Relaxed structures: Fm-3m Au(100) on Cmce KO(010)

5 cells of Au(100) on 1 of KO(010), with [031] along [001]; the film is strained by +2.5% and −1.2% in the plane and −1.2% along its normal. The learned potential PET-MAD placed the film on the substrate, for up to three pairs of terminations. DFT then relaxed up to 6 Å on each side of the interface, with the rest of the substrate held and the rest of the film rigid, and the same atoms of each slab alone.

The interface (Au30K24O24), relaxed in r2SCAN+rVV10:
78
Lattice="6.4235 0 0 0 6.6636 0 0 0 46.08" pbc="T T F"
K 4.815 1.672 7.024
K 4.81 5.008 7.025
O 0.306 0.004 7.385
O 2.901 3.335 7.381
O 5.886 0.002 8.646
O 3.747 3.333 8.644
K 1.603 1.67 8.982
K 1.606 5.006 8.982
K 4.811 1.672 10.397
K 4.819 5.002 10.397
O 2.767 0 10.806
O 0.442 3.333 10.805
O 3.655 0 12.028
O 5.98 3.332 12.028
K 1.606 1.666 12.515
K 1.606 4.998 12.515
K 4.818 1.666 13.77
K 4.818 4.998 13.77
O 0.443 0 14.257
O 2.768 3.332 14.257
O 5.98 0 15.484
O 3.655 3.332 15.484
K 1.606 1.666 15.971
K 1.606 4.998 15.971
K 4.818 1.666 17.226
K 4.818 4.998 17.226
O 2.768 0 17.712
O 0.443 3.332 17.712
O 3.655 0 18.94
O 5.98 3.332 18.94
K 1.606 1.666 19.427
K 1.606 4.998 19.427
K 4.818 1.666 20.681
K 4.818 4.998 20.681
O 0.443 0 21.168
O 2.768 3.332 21.168
O 5.986 0.001 22.39
O 3.652 3.335 22.39
K 1.59 1.702 22.813
K 1.621 5.029 22.817
K 4.968 1.57 24.264
K 4.695 4.902 24.274
O 2.712 0.157 24.517
O 0.53 3.481 24.569
O 6.191 3.267 25.812
O 3.442 6.61 25.772
K 2.207 2.221 26.146
K 1.082 5.519 26.161
Au 0.385 3.2 28.801
Au 1.703 0.501 28.942
Au 4.274 1.829 28.865
Au 3.006 4.499 28.86
Au 5.529 5.865 28.889
Au 6.193 1.198 30.878
Au 2.332 2.53 30.857
Au 4.917 3.834 30.87
Au 1.052 5.152 30.869
Au 3.63 6.506 30.904
Au 1.695 0.513 32.897
Au 4.262 1.849 32.901
Au 0.417 3.175 32.905
Au 2.986 4.51 32.903
Au 5.561 5.841 32.902
Au 6.196 1.177 34.923
Au 2.342 2.51 34.923
Au 4.911 3.843 34.923
Au 1.057 5.175 34.923
Au 3.627 6.508 34.923
Au 1.696 0.503 36.967
Au 4.266 1.836 36.967
Au 0.412 3.169 36.967
Au 2.981 4.502 36.967
Au 5.55 5.834 36.967
Au 6.194 1.171 38.978
Au 2.34 2.504 38.978
Au 4.909 3.837 38.978
Au 1.055 5.17 38.978
Au 3.624 6.502 38.978

The strained slab of Fm-3m Au(100) alone (Au30), relaxed in r2SCAN+rVV10:
30
Lattice="6.4235 0 0 0 6.6636 0 0 0 24" pbc="T T F"
Au 1.71 0.507 6.975
Au 4.279 1.84 6.975
Au 0.425 3.173 6.975
Au 2.994 4.505 6.975
Au 5.564 5.838 6.975
Au 6.206 1.173 8.965
Au 2.352 2.506 8.965
Au 4.921 3.839 8.965
Au 1.067 5.171 8.965
Au 3.636 6.504 8.965
Au 1.709 0.507 10.992
Au 4.279 1.84 10.992
Au 0.424 3.173 10.992
Au 2.994 4.505 10.992
Au 5.563 5.838 10.992
Au 6.207 1.174 13.015
Au 2.353 2.507 13.015
Au 4.922 3.84 13.015
Au 1.068 5.172 13.015
Au 3.637 6.505 13.015
Au 1.707 0.5 15.059
Au 4.276 1.833 15.059
Au 0.422 3.166 15.059
Au 2.992 4.498 15.059
Au 5.561 5.831 15.059
Au 6.204 1.168 17.07
Au 2.35 2.501 17.07
Au 4.92 3.833 17.07
Au 1.066 5.166 17.07
Au 3.635 6.499 17.07
